Relaxed structures from a DFT study of interstitial H next to interstitial H in InGaAs2 (P-4m2)

They can include metastable forms and reference structures, such as a clean host or a free molecule. Learned potentials proposed many of the starting structures, and made any amorphous part.

A periodic cell (As128Ga64H2In64), relaxed in HSE06:
258
Lattice="-16.6389 0 11.8528 16.6389 0 11.8528 0 16.6389 -11.8528" pbc="T T T"
As -0.005 14.559 -10.258
Ga 2.072 14.559 -8.889
In 0 8.318 -5.928
In -0.002 12.479 -5.926
In 4.152 12.476 -5.919
As 0 6.24 -4.331
As -4.155 10.391 -4.342
As 0 10.398 -4.333
As 4.157 10.396 -4.327
As -8.324 14.559 -4.337
As -4.156 14.559 -4.337
As -0.001 14.559 -4.332
As 4.157 14.559 -4.329
As 8.318 14.559 -4.33
Ga -2.081 6.239 -2.964
Ga 2.079 6.24 -2.963
Ga -2.08 10.396 -2.967
Ga 2.078 10.398 -2.961
Ga 6.239 10.399 -2.962
Ga -10.401 14.559 -2.963
Ga -6.24 14.559 -2.98
Ga -2.079 14.559 -2.963
Ga 2.078 14.559 -2.961
Ga 6.238 14.559 -2.962
Ga 10.399 14.559 -2.963
As -2.08 8.319 -1.596
As 2.078 8.319 -1.594
As -6.24 12.435 -1.619
As -2.076 12.476 -1.599
As 2.079 12.479 -1.594
As 6.239 12.479 -1.595
H -6.241 14.559 -0.374
In -0.001 0 0
In -4.16 4.159 0
In 0 4.16 0
In 4.16 4.159 0
In -4.161 8.318 -0.002
In -0.001 8.32 0
In 4.159 8.319 0
In 8.319 8.32 0
In -12.481 12.48 0.002
In -8.329 12.471 0
In -4.152 12.471 0
In 0.001 12.48 0.002
In 4.159 12.479 0
In 8.319 12.479 0
In 12.479 12.479 0
H -6.24 14.559 0.374
As -4.16 2.08 1.595
As 0 2.08 1.594
As 4.158 2.08 1.596
As -8.32 6.24 1.594
As -4.16 6.24 1.594
As 0 6.24 1.594
As 4.158 6.239 1.594
As 8.319 6.24 1.594
As -12.48 10.399 1.596
As -8.323 10.395 1.599
As -4.157 10.395 1.598
As 0 10.399 1.596
As 4.159 10.399 1.594
As 8.319 10.4 1.595
As 12.479 10.4 1.595
As -12.49 14.559 1.598
As -8.365 14.559 1.619
As -4.116 14.559 1.619
As 0.009 14.559 1.598
As 4.163 14.559 1.594
As 8.32 14.559 1.595
As 12.478 14.559 1.595
Ga -6.24 2.081 2.962
Ga -2.08 2.08 2.962
Ga 2.079 2.08 2.964
Ga 6.236 2.081 2.967
Ga -6.24 6.241 2.961
Ga -2.079 6.241 2.961
Ga 2.079 6.24 2.963
Ga 6.238 6.238 2.961
Ga 10.399 6.239 2.961
Ga -14.56 10.4 2.964
Ga -10.403 10.398 2.967
Ga -6.24 10.398 2.962
Ga -2.077 10.398 2.967
Ga 2.08 10.4 2.964
Ga 6.238 10.399 2.962
Ga 10.399 10.399 2.962
Ga 14.559 10.399 2.962
Ga -10.426 14.559 2.986
Ga -6.24 14.559 2.98
Ga -2.055 14.559 2.986
Ga 2.087 14.559 2.964
Ga 6.241 14.559 2.963
Ga 10.399 14.559 2.963
Ga 14.556 14.559 2.963
As -2.081 0.001 4.33
As 2.077 0 4.332
As -6.24 4.162 4.329
As -2.077 4.162 4.327
As 2.08 4.16 4.331
As 6.238 4.161 4.333
As -10.401 8.319 4.333
As -6.24 8.32 4.332
As -2.079 8.319 4.333
As 2.079 8.319 4.331
As 6.236 8.317 4.327
As 10.399 8.318 4.329
As -14.562 12.479 4.332
As -10.409 12.474 4.342
As -6.24 12.475 4.337
As -2.072 12.474 4.342
As 2.081 12.479 4.332
As 6.239 12.479 4.33
As 10.399 12.479 4.33
As 14.558 12.479 4.33
In -8.32 0.004 5.924
In -4.16 0.004 5.924
In -0.002 0.001 5.927
In 4.152 0.004 5.934
In 8.315 0 5.929
In -12.481 4.161 5.925
In -8.324 4.167 5.919
In -4.157 4.167 5.919
In 0 4.161 5.925
In 4.158 4.161 5.928
In 8.318 4.158 5.926
In 12.479 4.158 5.926
In -12.481 8.319 5.928
In -8.32 8.321 5.926
In -4.16 8.321 5.926
In 0 8.319 5.927
In 4.158 8.318 5.925
In 8.315 8.313 5.919
In 12.482 8.313 5.919
In -8.324 12.479 5.929
In -4.157 12.479 5.929
In 0.006 12.476 5.934
In 4.161 12.479 5.927
In 8.319 12.476 5.924
In 12.479 12.476 5.924
As -12.481 2.081 7.52
As -8.325 2.089 7.511
As -4.156 2.089 7.511
As 0 2.081 7.52
As 4.157 2.083 7.526
As 8.318 2.08 7.523
As 12.479 2.08 7.523
As -12.48 6.239 7.522
As -8.32 6.242 7.52
As -4.16 6.242 7.52
As 0 6.239 7.522
As 4.159 6.24 7.522
As 8.319 6.238 7.52
As 12.479 6.238 7.52
As -8.321 10.399 7.523
As -4.16 10.399 7.523
As 0.002 10.396 7.526
As 4.158 10.398 7.52
As 8.314 10.391 7.511
As -4.16 14.559 7.523
As 0.001 14.559 7.524
As 4.159 14.559 7.521
Ga -14.558 2.081 8.892
Ga -10.401 2.083 8.886
Ga -6.24 2.105 8.867
Ga -2.08 2.083 8.886
Ga 2.077 2.081 8.892
Ga 6.239 2.08 8.891
Ga 10.399 2.078 8.89
Ga 14.559 2.08 8.891
Ga -10.4 6.24 8.889
Ga -6.24 6.247 8.889
Ga -2.081 6.24 8.889
Ga 2.079 6.24 8.89
Ga 6.239 6.239 8.889
Ga 10.399 6.232 8.889
Ga -6.24 10.402 8.89
Ga -2.08 10.399 8.891
Ga 2.081 10.398 8.892
Ga 6.238 10.396 8.886
Ga 10.399 10.374 8.867
Ga -2.08 14.559 8.89
Ga 2.08 14.559 8.891
As -6.24 0.045 10.234
As -10.405 0.003 10.254
As -2.076 0.003 10.254
As 2.079 0 10.259
As 6.239 0 10.258
As 10.399 -0.001 10.258
As -14.559 4.16 10.259
As -10.4 4.16 10.257
As -6.24 4.169 10.254
As -2.08 4.16 10.257
As 2.078 4.161 10.259
As 6.239 4.16 10.258
As 10.399 4.155 10.258
As 14.559 4.16 10.258
As -10.4 8.319 10.258
As -6.24 8.324 10.258
As -2.08 8.319 10.258
As 2.08 8.319 10.259
As 6.239 8.319 10.257
As 10.399 8.31 10.254
As -6.24 12.48 10.258
As -2.081 12.479 10.258
As 2.079 12.479 10.259
As 6.234 12.476 10.254
In -12.481 0 11.855
In -8.329 0.009 11.853
In -4.152 0.009 11.853
In 0.001 0 11.855
In 4.159 0 11.853
In 8.319 0 11.853
In 12.479 0 11.853
In -8.32 4.161 11.851
In -4.161 4.161 11.851
In -0.001 4.159 11.853
In 4.159 4.16 11.853
In 8.319 4.159 11.853
In -4.16 8.32 11.853
In 0 8.319 11.853
In 4.16 8.32 11.853
In 8.319 8.318 11.851
In -0.001 12.479 11.853
As 0 2.08 13.449
As 4.159 2.08 13.447
As 8.319 2.08 13.448
As -4.16 6.24 13.447
As 0 6.239 13.447
As 4.158 6.24 13.447
As 0 10.399 13.447
As -8.323 2.085 13.451
As -4.157 2.085 13.451
Ga -6.24 2.081 14.815
Ga -2.077 2.081 14.82
Ga 2.08 2.08 14.817
Ga 6.238 2.08 14.815
Ga -2.079 6.238 14.814
Ga 2.079 6.24 14.815
Ga 6.238 6.241 14.814
As -10.409 0.005 16.194
As -6.24 0.004 16.189
As -2.072 0.005 16.194
As 2.081 0 16.185
As 6.239 0.001 16.183
As 10.399 0.001 16.183
As -6.24 4.16 16.184
As -2.079 4.161 16.186
As 2.079 4.16 16.184
As 6.236 4.162 16.18
As -2.077 8.317 16.18
As 2.08 8.319 16.184
In -4.157 0 17.782
In 0.006 0.004 17.787
In 4.161 0.001 17.779
In 0 4.161 17.78
As 0.002 2.083 19.379
As -2.081 0 22.111
As 2.079 0 22.112

A periodic cell (As128Ga64H2In64), relaxed in DD-r2SCAN (8% exact exchange):
258
Lattice="-16.5781 0 11.8196 16.5781 0 11.8196 0 16.5781 -11.8196" pbc="T T T"
As -0.005 14.506 -10.226
Ga -2.075 14.506 -8.865
Ga 2.064 14.506 -8.863
In 0 8.288 -5.911
In -0.002 12.433 -5.909
In 4.136 12.43 -5.902
As 0 6.217 -4.315
As -4.14 10.352 -4.326
As 0.001 10.36 -4.317
As 4.142 10.358 -4.31
As -8.294 14.506 -4.32
As -4.141 14.506 -4.321
As 0 14.506 -4.316
As 4.142 14.506 -4.313
As 8.288 14.506 -4.314
Ga -2.073 6.216 -2.955
Ga 2.072 6.217 -2.954
Ga -2.072 10.358 -2.959
Ga 2.07 10.36 -2.952
Ga 6.216 10.361 -2.953
Ga -10.363 14.506 -2.954
Ga -6.217 14.506 -2.972
Ga -2.071 14.506 -2.954
Ga 2.071 14.506 -2.953
Ga 6.215 14.506 -2.954
Ga 10.361 14.506 -2.954
As -2.073 8.289 -1.595
As 2.071 8.288 -1.593
As -6.217 12.386 -1.62
As -2.068 12.431 -1.598
As 2.071 12.433 -1.593
As 6.216 12.434 -1.594
H -6.216 14.505 -0.37
In -0.001 0 0
In -4.145 4.144 0
In -0.001 4.145 0
In 4.144 4.144 0
In -4.146 8.288 -0.002
In -0.002 8.29 0
In 4.143 8.289 0
In 8.288 8.29 0.001
In -12.435 12.434 0.003
In -8.298 12.425 0
In -4.136 12.425 0
In 0 12.434 0.002
In 4.144 12.434 0
In 8.288 12.434 0
In 12.433 12.434 0
H -6.218 14.507 0.372
As -4.145 2.072 1.594
As 0 2.073 1.594
As 4.143 2.072 1.595
As -8.29 6.217 1.593
As -4.145 6.217 1.593
As 0 6.218 1.593
As 4.143 6.216 1.593
As 8.288 6.217 1.594
As -12.435 10.361 1.595
As -8.292 10.357 1.598
As -4.142 10.357 1.598
As 0 10.361 1.595
As 4.144 10.361 1.594
As 8.288 10.362 1.594
As 12.433 10.362 1.594
As -12.445 14.506 1.598
As -8.338 14.506 1.621
As -4.097 14.506 1.621
As 0.01 14.506 1.598
As 4.149 14.506 1.594
As 8.29 14.506 1.594
As 12.432 14.506 1.594
Ga -6.217 2.073 2.954
Ga -2.072 2.073 2.954
Ga 2.071 2.072 2.956
Ga 6.213 2.073 2.959
Ga -10.363 6.219 2.953
Ga -6.217 6.218 2.953
Ga -2.072 6.219 2.953
Ga 2.072 6.217 2.955
Ga 6.215 6.215 2.953
Ga 10.361 6.216 2.953
Ga -14.507 10.362 2.956
Ga -10.365 10.36 2.959
Ga -6.217 10.36 2.954
Ga -2.069 10.36 2.959
Ga 2.072 10.362 2.956
Ga 6.216 10.361 2.954
Ga 10.361 10.361 2.954
Ga 14.506 10.361 2.954
Ga -10.389 14.506 2.98
Ga -6.217 14.506 2.973
Ga -2.045 14.506 2.98
Ga 2.08 14.506 2.956
Ga 6.219 14.506 2.955
Ga 10.361 14.506 2.955
As -2.073 0.001 4.315
As 2.069 0 4.317
As -6.218 4.147 4.314
As -2.07 4.147 4.311
As 2.072 4.145 4.315
As 6.214 4.146 4.317
As -10.363 8.288 4.317
As -6.217 8.289 4.316
As -2.072 8.288 4.317
As 2.071 8.289 4.315
As 6.212 8.287 4.311
As 10.36 8.287 4.313
As -14.509 12.434 4.317
As -10.371 12.428 4.327
As -6.217 12.429 4.321
As -2.064 12.428 4.327
As 2.074 12.434 4.317
As 6.216 12.433 4.315
As 10.361 12.433 4.315
As 14.505 12.433 4.315
In -8.29 0.004 5.908
In -4.145 0.004 5.908
In -0.003 0.001 5.91
In 4.136 0.004 5.918
In 8.285 0 5.912
In -12.435 4.146 5.909
In 0 4.146 5.909
In 4.142 4.145 5.911
In 8.288 4.143 5.91
In 12.433 4.143 5.91
In -8.294 4.152 5.902
In -4.142 4.152 5.902
In -12.435 8.288 5.911
In -8.29 8.291 5.91
In -4.145 8.291 5.91
In 0 8.288 5.911
In 4.143 8.288 5.909
In 8.284 8.282 5.902
In 12.437 8.282 5.902
In -8.293 12.433 5.913
In -4.142 12.433 5.913
In 0.007 12.43 5.918
In 4.145 12.433 5.91
In 8.288 12.43 5.908
In 12.433 12.43 5.908
As -12.435 2.074 7.503
As -8.295 2.082 7.494
As -4.14 2.082 7.494
As 0 2.074 7.503
As 4.141 2.076 7.509
As 8.288 2.072 7.506
As 12.433 2.072 7.506
As -12.434 6.216 7.505
As -8.29 6.219 7.504
As -4.145 6.219 7.504
As 0 6.216 7.505
As 4.144 6.217 7.505
As 8.288 6.215 7.503
As 12.433 6.215 7.503
As -8.29 10.361 7.506
As -4.145 10.361 7.506
As 0.002 10.358 7.509
As 4.143 10.36 7.503
As 8.283 10.352 7.493
As -4.145 14.506 7.506
As 0.002 14.506 7.507
As 4.144 14.506 7.504
Ga -6.217 2.1 8.841
Ga 10.361 10.334 8.841
Ga -14.505 2.074 8.868
Ga -10.363 2.076 8.861
Ga -2.072 2.076 8.861
Ga 2.07 2.074 8.868
Ga 6.216 2.073 8.866
Ga 10.361 2.07 8.865
Ga 14.506 2.073 8.866
Ga -10.362 6.218 8.865
Ga -6.217 6.225 8.864
Ga -2.073 6.218 8.865
Ga 2.072 6.217 8.866
Ga 6.216 6.216 8.864
Ga 10.361 6.209 8.864
Ga -6.217 10.364 8.865
Ga -2.072 10.361 8.866
Ga 2.074 10.36 8.868
Ga 6.215 10.358 8.861
Ga -2.072 14.506 8.866
Ga 2.073 14.506 8.867
As -10.367 0.003 10.222
As -6.218 0.048 10.2
As -2.068 0.003 10.222
As 2.071 0 10.227
As 6.216 0 10.226
As 10.361 -0.001 10.226
As -14.506 4.145 10.227
As -10.362 4.145 10.225
As -2.073 4.145 10.225
As 2.071 4.145 10.227
As 6.216 4.145 10.226
As 10.361 4.14 10.226
As 14.505 4.145 10.226
As -6.218 4.155 10.222
As -10.362 8.289 10.226
As -6.218 8.294 10.226
As -2.073 8.289 10.226
As 2.072 8.288 10.227
As 6.216 8.289 10.225
As 10.361 8.279 10.222
As -6.218 12.435 10.226
As -2.073 12.434 10.226
As 2.072 12.433 10.227
As 6.211 12.431 10.222
In -12.436 0 11.822
In -8.299 0.009 11.82
In -4.136 0.009 11.82
In 0 -0.001 11.822
In 4.144 0 11.82
In 8.288 0 11.82
In 12.433 0 11.82
In -8.289 4.146 11.818
In -4.146 4.146 11.818
In -0.001 4.144 11.82
In 4.144 4.145 11.82
In 8.288 4.144 11.82
In -4.145 8.29 11.82
In 0 8.289 11.82
In 4.144 8.29 11.82
In 8.289 8.288 11.818
In -0.001 12.434 11.82
As -8.293 2.077 13.418
As -4.142 2.077 13.418
As 0 2.072 13.415
As 4.144 2.073 13.414
As 8.288 2.072 13.414
As -4.145 6.217 13.413
As 0 6.216 13.413
As 4.143 6.218 13.413
As 0 10.361 13.414
Ga -6.217 2.074 14.774
Ga -2.069 2.073 14.779
Ga 2.073 2.072 14.775
Ga 6.216 2.073 14.774
Ga -2.071 6.215 14.772
Ga 2.072 6.217 14.774
As -10.372 0.005 16.146
As -6.217 0.004 16.141
As -2.064 0.005 16.146
As 2.074 0 16.136
As 6.216 0.001 16.134
As 10.361 0.001 16.134
As -6.218 4.145 16.136
As -2.072 4.146 16.137
As 2.071 4.145 16.135
As 6.213 4.147 16.131
As -2.07 8.287 16.131
As 2.072 8.289 16.135
In -4.142 0 17.732
In 0.007 0.004 17.738
In 4.145 0.001 17.73
In 0 4.145 17.731
As 0.002 2.076 19.329
As -2.073 0 22.045
As 2.072 0 22.046

A periodic cell (As128Ga64H2In64), relaxed in r2SCAN:
258
Lattice="-16.6122 0 11.8448 16.6122 0 11.8448 0 16.6122 -11.8448" pbc="T T T"
As -0.005 14.536 -10.246
Ga -2.08 14.536 -8.884
Ga 2.068 14.536 -8.882
In 0 8.305 -5.923
In -0.002 12.459 -5.922
In 4.145 12.455 -5.914
As 0 6.23 -4.323
As -4.148 10.373 -4.335
As 0.001 10.381 -4.325
As 4.15 10.379 -4.319
As -8.311 14.536 -4.329
As -4.149 14.536 -4.329
As 0 14.536 -4.324
As 4.15 14.536 -4.321
As 8.305 14.536 -4.322
Ga -2.077 6.229 -2.962
Ga 2.076 6.23 -2.96
Ga -2.076 10.379 -2.965
Ga 2.074 10.381 -2.958
Ga 6.229 10.382 -2.96
Ga -10.385 14.536 -2.96
Ga -6.23 14.536 -2.978
Ga -2.075 14.536 -2.96
Ga 2.075 14.536 -2.959
Ga 6.228 14.536 -2.96
Ga 10.382 14.536 -2.961
As -2.077 8.306 -1.599
As 2.075 8.306 -1.597
As -6.23 12.411 -1.625
As -2.072 12.456 -1.602
As 2.076 12.459 -1.597
As 6.229 12.459 -1.598
H -6.231 14.537 -0.371
In -0.001 0 0
In -4.153 4.153 0
In 0 4.153 0
In 4.153 4.152 0
In -4.154 8.305 -0.002
In -0.001 8.307 0
In 4.152 8.306 0
In 8.305 8.307 0.001
In -4.145 12.45 0
In -12.461 12.46 0.003
In -8.316 12.45 0
In 0.001 12.46 0.002
In 4.153 12.459 0
In 8.305 12.459 0
In 12.458 12.459 0
H -6.229 14.535 0.373
As -4.154 2.077 1.599
As 0 2.077 1.598
As 4.152 2.077 1.6
As -8.307 6.23 1.598
As -4.153 6.23 1.598
As 0 6.231 1.598
As 4.152 6.229 1.598
As 8.305 6.23 1.598
As -12.46 10.383 1.6
As -8.31 10.378 1.603
As -4.151 10.378 1.603
As 0 10.383 1.6
As 4.152 10.383 1.598
As 8.305 10.383 1.599
As 12.459 10.383 1.599
As -12.47 14.536 1.603
As -8.355 14.536 1.626
As -4.105 14.536 1.626
As 0.01 14.536 1.603
As 4.157 14.536 1.598
As 8.307 14.536 1.599
As 12.457 14.536 1.599
Ga -6.23 2.078 2.961
Ga -2.077 2.077 2.96
Ga 2.075 2.076 2.962
Ga 6.225 2.078 2.966
Ga -10.385 6.232 2.959
Ga -6.23 6.231 2.96
Ga -2.076 6.231 2.959
Ga 2.076 6.23 2.961
Ga 6.227 6.228 2.959
Ga 10.382 6.229 2.96
Ga -14.537 10.383 2.962
Ga -10.387 10.382 2.966
Ga -6.23 10.381 2.961
Ga -2.074 10.382 2.966
Ga 2.077 10.383 2.962
Ga 6.228 10.383 2.96
Ga 10.382 10.382 2.961
Ga 14.536 10.383 2.96
Ga -10.411 14.536 2.986
Ga -6.23 14.536 2.979
Ga -2.049 14.536 2.986
Ga 2.084 14.536 2.962
Ga 6.231 14.536 2.961
Ga 10.382 14.536 2.961
As -2.077 0.001 4.323
As 2.073 0 4.325
As -6.23 4.155 4.322
As -2.074 4.156 4.319
As 2.076 4.154 4.324
As 6.227 4.154 4.326
As -10.385 8.305 4.326
As -6.23 8.306 4.324
As -2.076 8.305 4.326
As 2.075 8.306 4.324
As 6.225 8.304 4.319
As 10.382 8.304 4.322
As -14.539 12.459 4.325
As -10.393 12.454 4.335
As -6.23 12.455 4.329
As -2.068 12.454 4.335
As 2.078 12.459 4.325
As 6.229 12.459 4.323
As 10.382 12.459 4.323
As 14.535 12.459 4.323
In -8.307 0.004 5.92
In -4.154 0.004 5.921
In -0.002 0.001 5.923
In 4.145 0.004 5.931
In 8.302 0 5.925
In -12.46 4.154 5.922
In -8.311 4.161 5.915
In -4.15 4.161 5.915
In 0 4.154 5.922
In 4.151 4.154 5.924
In 8.305 4.152 5.922
In 12.459 4.152 5.922
In -12.461 8.305 5.924
In -8.307 8.308 5.923
In -4.153 8.308 5.923
In 0 8.305 5.924
In 4.152 8.305 5.922
In 8.301 8.299 5.915
In 12.462 8.299 5.915
In -8.31 12.459 5.925
In -4.15 12.459 5.925
In 0.007 12.455 5.931
In 4.154 12.459 5.923
In 8.305 12.456 5.92
In 12.459 12.456 5.92
As -12.461 2.078 7.52
As -8.312 2.086 7.51
As -4.148 2.086 7.511
As 0 2.078 7.52
As 4.15 2.08 7.526
As 8.305 2.077 7.523
As 12.459 2.077 7.523
As -12.46 6.229 7.522
As -8.307 6.232 7.521
As -4.154 6.232 7.521
As 0 6.229 7.522
As 4.152 6.23 7.522
As 8.305 6.227 7.52
As 12.459 6.227 7.52
As -8.307 10.383 7.523
As -4.153 10.383 7.523
As 0.002 10.379 7.526
As 4.151 10.381 7.52
As 8.3 10.373 7.51
As -4.153 14.536 7.523
As 0.001 14.536 7.524
As 4.152 14.536 7.521
Ga -14.535 2.078 8.887
Ga -10.384 2.08 8.88
Ga -6.23 2.105 8.86
Ga -2.076 2.08 8.88
Ga 2.074 2.078 8.887
Ga 6.229 2.077 8.885
Ga 10.382 2.074 8.884
Ga 14.535 2.077 8.885
Ga -10.383 6.23 8.884
Ga -6.23 6.238 8.883
Ga -2.077 6.23 8.884
Ga 2.076 6.23 8.885
Ga 6.229 6.229 8.883
Ga 10.382 6.222 8.883
Ga -6.23 10.385 8.884
Ga -2.077 10.382 8.885
Ga 2.078 10.381 8.887
Ga 6.228 10.379 8.88
Ga 10.382 10.355 8.859
Ga -2.076 14.536 8.885
Ga 2.077 14.536 8.886
As -10.388 0.003 10.243
As -6.23 0.049 10.22
As -2.072 0.003 10.243
As 2.076 0 10.248
As 6.229 0 10.247
As 10.382 -0.001 10.247
As 10.382 4.148 10.247
As -14.536 4.154 10.248
As -10.383 4.154 10.246
As -6.23 4.164 10.243
As -2.077 4.154 10.246
As 2.075 4.154 10.248
As 6.229 4.154 10.247
As 14.535 4.153 10.247
As -10.383 8.306 10.247
As -6.23 8.311 10.247
As -2.077 8.306 10.247
As 2.077 8.306 10.248
As 6.229 8.306 10.246
As 10.382 8.296 10.243
As -6.23 12.46 10.247
As -2.077 12.459 10.247
As 2.076 12.459 10.248
As 6.224 12.456 10.243
In -12.461 0 11.847
In -8.316 0.009 11.845
In -4.144 0.009 11.845
In 0.001 -0.001 11.847
In 4.153 0 11.845
In 8.305 0 11.845
In 12.458 0 11.845
In -8.306 4.154 11.843
In -4.154 4.154 11.843
In -0.001 4.152 11.845
In 4.152 4.153 11.845
In 8.305 4.153 11.845
In -4.154 8.307 11.845
In 0 8.306 11.845
In 4.153 8.307 11.845
In 8.306 8.305 11.843
In -0.001 12.459 11.845
As -8.31 2.082 13.448
As -4.151 2.082 13.448
As 0 2.077 13.445
As 4.152 2.077 13.443
As 8.305 2.077 13.444
As -4.153 6.23 13.443
As 0 6.229 13.443
As 4.152 6.231 13.443
As 0 10.383 13.443
Ga -6.23 2.078 14.806
Ga -2.074 2.078 14.811
Ga 2.077 2.076 14.807
Ga 6.229 2.077 14.805
Ga -2.076 6.228 14.804
Ga 2.076 6.23 14.806
As -10.393 0.005 16.18
As -6.23 0.004 16.174
As -2.068 0.005 16.18
As 2.078 0 16.17
As 6.229 0.001 16.168
As 10.382 0.001 16.168
As -6.23 4.153 16.169
As -2.076 4.154 16.17
As 2.075 4.154 16.168
As 6.225 4.156 16.164
As -2.074 8.304 16.164
As 2.076 8.306 16.168
In -4.15 0 17.77
In 0.007 0.004 17.776
In 4.154 0.001 17.768
In 0.001 4.154 17.769
As 0.002 2.08 19.371
As -2.077 0 22.091
As 2.076 0 22.092
